Relaxed point defects in Nb10C7 (C2/m)

Each is one defect in a periodic cell, named by the atoms that it adds and removes. Nearby atoms may have rearranged, and its site needn't be the most stable one. Unless it was free, the lattice is the bulk crystal's, which may come from another functional.

Cu in place of one Nb atom (C28CuNb39), relaxed in r2SCAN:
68
Lattice="-4.5753 -7.825 5.1688 -1.7912 0 -10.3364 3.5824 -15.65 20.6728" pbc="T T T"
Nb -1.723 -3.047 -6.56
Nb -4.432 -4.773 -6.541
Nb -2.822 -4.775 -3.784
C -1.827 -6.253 -2.594
C -1.812 -3.125 -2.59
Nb -0.843 -4.767 -1.392
Nb -0.925 -1.613 -1.261
Nb -3.656 -6.185 -1.243
C -5.469 -9.395 0.002
C -2.739 -7.821 -0.001
C -0.009 -6.255 0.008
Nb -1.814 -9.429 1.246
Nb -4.461 -7.824 1.222
Nb -1.809 -6.228 1.256
Nb -4.638 -10.89 1.398
Nb -1.886 -3.058 1.398
C -3.658 -12.527 2.598
C -3.651 -9.406 2.585
C -3.653 -6.24 2.599
C -0.909 -4.697 2.59
Nb -2.674 -10.875 3.785
Nb -0.017 -9.428 3.919
Nb 0.007 -6.246 3.892
Nb -2.862 -7.815 3.97
C -1.835 -9.394 5.178
C -1.814 -6.236 5.162
Nb -3.57 -15.659 6.4
Nb -0.921 -14.039 6.404
Nb -3.646 -9.405 6.415
Nb -0.816 -7.799 6.356
Nb -3.738 -12.579 6.556
Nb -0.995 -10.878 6.556
C -2.754 -10.944 7.749
C -2.751 -14.059 7.753
C -0.017 -12.531 7.76
C -0.024 -9.402 7.753
Nb -1.771 -12.585 8.947
Nb 0.963 -10.895 8.952
Nb -1.932 -15.649 9.115
Nb 0.877 -14.064 9.09
Nb -1.873 -9.398 9.07
Nb 0.773 -7.829 9.119
C -0.938 -17.228 10.342
C -3.662 -15.651 10.331
C -0.931 -14.069 10.349
Nb 0.096 -15.651 11.547
Nb -2.748 -17.24 11.583
Nb -2.758 -14.039 11.571
Nb -0.099 -12.609 11.766
C -1.858 -18.774 12.924
C 0.884 -17.22 12.924
C 0.843 -14.071 12.941
C 0.875 -10.96 12.92
Nb 1.859 -12.607 14.087
Nb -0.975 -17.265 14.28
Nb 1.648 -15.633 14.289
Nb -0.993 -14.052 14.29
C -2.768 -23.453 15.528
C -2.783 -17.235 15.508
C -0.057 -15.647 15.514
C 2.686 -14.074 15.5
Cu -1.862 -21.797 16.708
Nb 0.866 -17.251 16.737
Nb -1.928 -18.729 16.906
C -0.973 -20.368 18.085
C -0.965 -17.244 18.091
Nb 0.039 -18.703 19.299
Nb -1.045 -20.419 22.072

Cu in place of one C atom (C27CuNb40), relaxed in r2SCAN:
68
Lattice="-4.5753 -7.825 5.1688 -1.7912 0 -10.3364 3.5824 -15.65 20.6728" pbc="T T T"
Nb -1.726 -3.083 -6.567
Nb -2.756 -4.757 -3.78
C -1.812 -6.247 -2.583
C -1.812 -3.124 -2.583
Nb -0.868 -4.757 -1.386
Nb -3.679 -6.256 -1.274
Nb -0.893 -1.628 -1.247
C -5.465 -9.426 0.029
C -2.742 -7.819 0.003
C -0.03 -6.238 0.023
Nb -4.446 -7.817 1.242
Nb -1.803 -9.384 1.275
Nb -1.813 -6.231 1.257
Nb -4.639 -10.882 1.395
Nb -1.897 -3.083 1.402
C -3.669 -12.526 2.596
C -3.656 -9.409 2.59
C -3.653 -6.243 2.59
C -0.916 -4.702 2.586
Nb -2.661 -10.899 3.78
Nb -0.029 -9.384 3.896
Nb -2.839 -7.837 3.925
Nb -0.019 -6.231 3.915
C -1.803 -6.238 5.148
C -1.838 -9.407 5.169
C -4.574 -7.825 5.154
Nb -3.569 -15.662 6.415
Nb -0.918 -14.052 6.4
Nb -3.636 -9.365 6.433
Nb -0.807 -7.833 6.395
Nb -3.733 -12.577 6.565
Nb -0.996 -10.881 6.552
C -2.76 -10.946 7.741
C -2.755 -14.068 7.75
C -0.021 -12.526 7.754
C -0.02 -9.407 7.754
Nb -1.782 -12.586 8.927
Nb 0.954 -10.881 8.956
Nb -1.961 -15.642 9.098
Nb 0.876 -14.052 9.107
Nb -1.853 -9.442 9.092
Nb 0.765 -7.832 9.112
C -0.943 -17.251 10.311
C -3.665 -15.644 10.337
C -0.955 -14.078 10.324
Nb -0.003 -15.742 11.46
Nb -2.763 -17.267 11.585
Nb -2.729 -14.081 11.614
Nb -0.237 -12.416 11.594
C -1.857 -18.771 12.935
C 0.875 -17.236 12.922
Cu 0.874 -14.029 12.922
C 0.875 -10.956 12.922
Nb -0.883 -20.401 14.112
Nb -0.98 -17.19 14.244
Nb 1.985 -12.417 14.249
Nb 1.753 -15.742 14.384
Nb -1.084 -14.056 14.354
C -2.778 -17.232 15.508
C -0.042 -15.65 15.522
Nb -1.742 -21.882 16.66
Nb 0.852 -17.278 16.755
Nb -1.955 -18.724 16.896
C -0.948 -20.351 18.081
C -0.961 -17.234 18.087
Nb 0.023 -18.707 19.282
C -1.871 -21.903 20.688
Nb -1.044 -20.411 22.085

O in place of one C atom (C27Nb40O), relaxed in r2SCAN:
68
Lattice="-4.5753 -7.825 5.1688 -1.7912 0 -10.3364 3.5824 -15.65 20.6728" pbc="T T T"
Nb -1.729 -3.061 -6.55
Nb -2.78 -4.768 -3.77
C -1.814 -6.246 -2.579
C -1.812 -3.118 -2.586
Nb -0.826 -4.743 -1.376
Nb -3.652 -6.197 -1.229
Nb -0.91 -1.599 -1.25
C -5.467 -9.394 0.002
C -2.733 -7.824 0.003
Nb -1.854 -9.458 1.236
Nb -4.453 -7.819 1.216
Nb -1.8 -6.236 1.241
Nb -4.631 -10.886 1.385
Nb -1.896 -3.062 1.389
C -3.653 -12.528 2.587
C -3.639 -9.401 2.576
C -3.649 -6.243 2.584
C -0.915 -4.703 2.584
Nb -2.672 -10.887 3.782
Nb -0.019 -9.425 3.919
Nb -0.027 -6.221 3.934
Nb -2.848 -7.82 3.954
C -4.572 -14.1 5.17
C -1.838 -9.404 5.168
C -4.572 -7.825 5.17
C -1.835 -6.246 5.171
Nb -3.515 -15.593 6.442
Nb -0.916 -14.023 6.401
Nb -3.657 -9.425 6.421
Nb -0.827 -7.829 6.386
Nb -3.742 -12.568 6.548
Nb -0.994 -10.88 6.568
C -2.754 -14.071 7.75
C -0.018 -12.52 7.755
C -2.756 -10.943 7.758
C -0.015 -9.402 7.764
Nb -1.788 -12.593 8.941
Nb 0.948 -10.93 8.949
Nb -1.95 -15.654 9.122
Nb 0.875 -14.049 9.097
Nb -1.848 -9.433 9.105
Nb 0.739 -7.768 9.066
C -0.939 -17.228 10.34
C -3.676 -15.653 10.338
C -0.942 -14.071 10.337
Nb -2.757 -17.249 11.589
Nb 0.071 -15.645 11.554
Nb -2.751 -14.045 11.574
Nb -0.104 -12.582 11.724
C -1.859 -18.766 12.928
C 0.862 -17.226 12.932
C 0.872 -14.068 12.924
C 0.873 -10.941 12.916
Nb -0.881 -20.407 14.12
Nb 1.85 -12.581 14.11
Nb -0.924 -17.283 14.271
Nb 1.676 -15.644 14.293
Nb -0.976 -14.061 14.266
O -2.78 -17.203 15.507
C -0.044 -15.649 15.505
Nb -1.86 -21.874 16.747
Nb 0.862 -17.259 16.739
Nb -1.934 -18.756 16.894
C -0.967 -20.346 18.089
C -0.971 -17.228 18.08
Nb 0.008 -18.705 19.277
C -1.885 -21.886 20.675
Nb -1.044 -20.406 22.07

One interstitial H atom (C21HNb30), relaxed in r2SCAN with the lattice free:
52
Lattice="-7.309 0 5.1634 -0.9 7.8276 -5.1692 -0.9001 -7.8275 -5.1692" pbc="T T T"
C -2.698 -1.596 -7.81
C -2.698 1.567 -7.81
Nb -1.723 -3.077 -6.619
Nb -1.719 3.047 -6.619
Nb -4.535 -1.623 -6.461
Nb -4.536 1.583 -6.468
Nb -1.897 -0.014 -6.442
C -6.352 -1.592 -5.228
C -3.615 -0.016 -5.224
C -6.352 1.556 -5.228
Nb -8.17 -1.623 -3.995
Nb -2.692 -1.62 -3.984
Nb -5.335 -0.014 -4.009
Nb -8.168 1.583 -3.988
Nb -2.694 1.59 -3.985
Nb -2.776 -4.78 -3.831
Nb -5.511 -3.075 -3.839
Nb -5.514 3.045 -3.835
Nb -2.772 4.751 -3.831
C -4.535 -4.723 -2.646
C -7.272 -3.135 -2.649
C -1.798 -3.137 -2.64
C -4.534 -1.599 -2.642
C -4.535 1.566 -2.64
C -7.269 3.104 -2.64
C -1.798 3.107 -2.64
C -4.532 4.693 -2.638
Nb -6.291 -4.782 -1.452
Nb -3.561 -3.08 -1.446
Nb -3.554 3.048 -1.449
Nb -6.293 4.753 -1.448
Nb -6.366 -1.639 -1.286
Nb -0.903 -1.62 -1.297
Nb -3.728 -0.012 -1.277
Nb -6.369 1.593 -1.292
Nb -0.901 1.59 -1.296
H -5.452 -3.005 -0.059
C -8.193 -1.594 -0.06
C -2.712 -1.594 -0.058
C -5.452 -0.02 -0.059
C -8.188 1.561 -0.061
C -2.717 1.561 -0.056
Nb -4.538 -1.639 1.168
Nb -7.176 -0.012 1.16
Nb -1.698 -0.014 1.161
Nb -4.536 1.593 1.174
Nb -7.343 -3.08 1.328
Nb -7.35 3.048 1.331
C -6.37 -1.599 2.524
C -6.369 1.566 2.522
Nb -5.569 -0.014 3.892
C -7.289 -0.016 5.107

One C vacancy (C27Nb40), relaxed in r2SCAN:
67
Lattice="-4.5753 -7.825 5.1688 -1.7912 0 -10.3364 3.5824 -15.65 20.6728" pbc="T T T"
Nb -1.714 -3.071 -6.545
C -0.896 -1.569 -5.168
Nb -2.788 -4.77 -3.78
C -1.816 -6.25 -2.572
C -1.82 -3.12 -2.588
Nb -0.829 -4.745 -1.379
Nb -3.665 -6.198 -1.232
Nb -0.917 -1.602 -1.247
C -2.741 -7.818 -0.008
C 0 -6.262 0
C 0 -0.008 0
Nb -4.467 -7.824 1.218
Nb -1.855 -9.409 1.269
Nb -1.79 -6.285 1.258
Nb -4.652 -10.896 1.378
Nb -1.902 -3.071 1.391
C -3.653 -12.53 2.586
C -3.633 -9.419 2.561
C -3.652 -6.239 2.584
C -0.922 -4.705 2.583
Nb -2.674 -10.896 3.778
Nb -0.037 -9.406 3.884
Nb -0.03 -6.232 3.921
Nb -2.84 -7.82 3.953
C -1.837 -9.408 5.17
C 0.896 -7.842 5.168
C -1.839 -6.25 5.176
Nb -3.539 -15.603 6.447
Nb -0.91 -14.023 6.401
Nb -3.659 -9.427 6.416
Nb -0.829 -7.836 6.383
Nb -3.746 -12.57 6.548
Nb -1.001 -10.885 6.567
C -2.759 -14.075 7.74
C -0.006 -12.506 7.765
C -2.755 -10.945 7.757
C -0.021 -9.408 7.765
Nb -1.787 -12.595 8.949
Nb 0.938 -10.929 8.964
Nb -1.955 -15.661 9.122
Nb 0.871 -14.064 9.091
Nb -1.842 -9.415 9.096
Nb 0.755 -7.778 9.058
C -0.947 -17.233 10.335
C -0.945 -14.075 10.33
Nb -2.747 -17.231 11.621
Nb 0.056 -15.645 11.553
Nb -2.754 -14.057 11.584
Nb -0.106 -12.578 11.721
C -1.867 -18.769 12.94
C 0.849 -17.244 12.944
C 0.867 -14.064 12.921
C 0.874 -10.944 12.902
Nb -0.887 -20.403 14.121
Nb 1.835 -12.582 14.11
Nb -0.929 -17.234 14.236
Nb -0.994 -14.11 14.247
Nb 1.683 -15.649 14.288
C -0.044 -15.643 15.513
C 2.687 -14.057 15.505
Nb 0.849 -17.24 16.746
Nb -1.864 -21.889 16.75
Nb -1.931 -18.754 16.878
C -0.987 -20.331 18.077
C -0.972 -17.233 18.076
Nb 0.008 -18.71 19.274
Nb -1.037 -20.407 22.068
